Relaxed surfaces of Cu7Ge (Fm-3m)

Miller indices refer to the conventional cell with roughly a = 7.3 Å. A slab's termination, or an adsorbate's site, needn't be the most stable one. Unless it was free, the lattice is the bulk crystal's, which may come from another functional.

A (111) slab (14 Cu and 2 Ge atoms), relaxed in RPBE with the first 8 atoms held:
16
Lattice="5.2543 0 0 -2.6272 4.5504 0 0 0 20.5752" pbc="T T F"
Cu 0 0 5.821
Cu -1.296 2.285 5.833
Cu 1.296 2.285 5.833
Cu 0 4.53 5.833
Cu 0 1.517 7.965
Ge 2.627 1.517 7.965
Cu -1.314 3.792 7.965
Cu 1.314 3.792 7.965
Cu 1.296 0.748 10.102
Cu 3.959 0.748 10.102
Cu 0 3.034 10.087
Cu 2.627 3.054 10.102
Cu 2.627 0.005 12.209
Cu 1.318 2.273 12.209
Cu 3.936 2.273 12.209
Ge 0 0 12.436

A (111) slab (14 Cu and 2 Ge atoms), relaxed in RPBE with the first 8 atoms held:
16
Lattice="5.2543 0 0 -2.6272 4.5504 0 0 0 20.5752" pbc="T T F"
Ge 0 0 5.641
Cu 2.627 0.005 5.851
Cu 1.318 2.273 5.851
Cu 3.936 2.273 5.851
Cu 1.314 0.758 7.965
Cu 3.941 0.758 7.965
Cu 0 3.034 7.965
Cu 2.627 3.034 7.965
Cu 0 1.517 10.105
Ge 2.627 1.517 10.106
Cu -1.313 3.792 10.105
Cu 1.313 3.792 10.105
Cu 0 0 12.249
Cu -1.296 2.285 12.237
Cu 1.296 2.285 12.237
Cu 0 4.53 12.237

A (111) slab with F added as an adsorbate (42 Cu, 1 F and 6 Ge atoms), relaxed in RPBE with the first 24 atoms held:
49
Lattice="0 9.1007 0 -7.8815 4.5504 0 0 0 20.5752" pbc="T T F"
Ge 0 0 5.641
Ge -2.627 4.55 5.641
Ge -5.254 9.101 5.641
Cu -3.936 2.273 5.851
Cu -1.318 2.273 5.851
Cu -5.254 4.555 5.851
Cu 0 4.555 5.851
Cu -6.563 6.823 5.851
Cu -3.945 6.823 5.851
Cu -1.309 6.823 5.851
Cu -2.627 9.106 5.851
Cu -6.572 11.373 5.851
Cu -1.314 0.758 7.965
Cu -5.254 3.034 7.965
Cu -2.627 3.034 7.965
Cu 0 3.034 7.965
Cu -6.568 5.309 7.965
Cu -3.941 5.309 7.965
Cu -1.314 5.309 7.965
Cu -5.254 7.584 7.965
Cu -2.627 7.584 7.965
Cu 0 7.584 7.965
Cu -6.568 9.859 7.965
Cu -3.941 9.859 7.965
Ge -2.627 1.517 10.103
Cu -0.011 1.525 10.127
Cu -6.572 3.794 10.081
Cu -3.942 3.778 10.127
Cu -1.312 3.778 10.127
Ge -5.254 6.067 10.075
Cu -2.627 6.063 10.081
Ge 0 6.067 10.075
Cu -6.564 8.345 10.081
Cu -3.928 8.348 10.127
Cu -1.326 8.348 10.127
Cu -5.243 10.625 10.127
Cu -7.842 4.528 12.219
Cu -5.264 4.551 12.229
Cu -2.627 4.596 12.219
Cu -6.562 6.834 12.229
Cu -3.936 6.816 12.229
Cu -1.318 6.816 12.229
Cu -7.871 9.102 12.229
Cu -5.294 9.078 12.219
Cu -6.574 11.384 12.229
Cu -4.024 2.323 12.28
Cu -1.23 2.323 12.28
Cu -2.627 9.004 12.28
F -2.627 1.517 13.672

A (111) slab with F added as an adsorbate (42 Cu, 1 F and 6 Ge atoms), relaxed in RPBE with the first 24 atoms held:
49
Lattice="0 9.1007 0 -7.8815 4.5504 0 0 0 20.5752" pbc="T T F"
Ge 0 0 5.641
Ge -2.627 4.55 5.641
Ge -5.254 9.101 5.641
Cu -3.936 2.273 5.851
Cu -1.318 2.273 5.851
Cu -5.254 4.555 5.851
Cu 0 4.555 5.851
Cu -6.563 6.823 5.851
Cu -3.945 6.823 5.851
Cu -1.309 6.823 5.851
Cu -2.627 9.106 5.851
Cu -6.572 11.373 5.851
Cu -1.314 0.758 7.965
Cu -5.254 3.034 7.965
Cu -2.627 3.034 7.965
Cu 0 3.034 7.965
Cu -6.568 5.309 7.965
Cu -3.941 5.309 7.965
Cu -1.314 5.309 7.965
Cu -5.254 7.584 7.965
Cu -2.627 7.584 7.965
Cu 0 7.584 7.965
Cu -6.568 9.859 7.965
Cu -3.941 9.859 7.965
Ge -2.619 1.512 10.112
Cu -0.015 1.52 10.134
Cu -6.595 3.808 10.126
Cu -3.951 3.802 10.085
Cu -1.317 3.778 10.132
Ge -5.263 6.068 10.077
Cu -2.635 6.071 10.084
Ge -0.005 6.075 10.077
Cu -6.575 8.347 10.084
Cu -3.93 8.352 10.132
Cu -1.324 8.354 10.134
Cu -5.268 10.622 10.085
Cu -4.011 2.316 12.176
Cu -5.262 4.548 12.233
Cu -2.66 4.571 12.238
Cu -3.953 6.816 12.231
Cu -1.342 6.788 12.205
Cu -6.549 6.869 12.205
Cu -7.879 9.116 12.231
Cu -5.289 9.119 12.238
Cu -6.57 11.384 12.233
Cu -1.292 2.401 12.284
Cu -7.825 4.518 12.3
Cu -2.725 9.019 12.284
F -1.416 0.817 13.647

A (111) slab with F added as an adsorbate (42 Cu, 1 F and 6 Ge atoms), relaxed in RPBE with the first 24 atoms held:
49
Lattice="0 9.1007 0 -7.8815 4.5504 0 0 0 20.5752" pbc="T T F"
Cu 0 0 5.821
Cu -3.958 2.285 5.833
Cu -1.296 2.285 5.833
Cu -5.254 4.53 5.833
Cu 0 4.53 5.833
Cu -2.627 4.55 5.821
Cu -6.585 6.836 5.833
Cu -3.923 6.836 5.833
Cu -1.331 6.836 5.833
Cu -5.254 9.101 5.821
Cu -2.627 9.081 5.833
Cu -6.551 11.386 5.833
Ge -2.627 1.517 7.965
Cu 0 1.517 7.965
Cu -6.568 3.792 7.965
Cu -3.941 3.792 7.965
Cu -1.314 3.792 7.965
Ge -5.254 6.067 7.965
Cu -2.627 6.067 7.965
Ge 0 6.067 7.965
Cu -6.568 8.342 7.965
Cu -3.941 8.342 7.965
Cu -1.314 8.342 7.965
Cu -5.254 10.618 7.965
Cu -1.306 0.754 10.087
Cu -5.261 3.037 10.1
Cu -2.624 3.049 10.118
Cu 0 3.025 10.1
Cu -6.574 5.305 10.085
Cu -3.928 5.298 10.118
Cu -1.329 5.303 10.118
Cu -5.257 7.6 10.118
Cu -2.62 7.588 10.1
Cu 0 7.592 10.086
Cu -3.953 9.848 10.118
Cu -6.552 9.854 10.118
Cu -1.302 2.241 12.206
Cu -3.938 2.274 12.207
Cu -5.291 4.557 12.205
Cu 0 4.553 12.207
Cu -6.58 6.79 12.205
Cu -3.943 6.823 12.208
Cu -1.29 6.853 12.205
Cu -2.591 9.107 12.206
Cu -6.591 11.403 12.205
Ge -2.627 4.55 12.424
Ge -5.254 9.1 12.424
Ge 0 -0.001 12.922
F -7.879 13.646 14.74
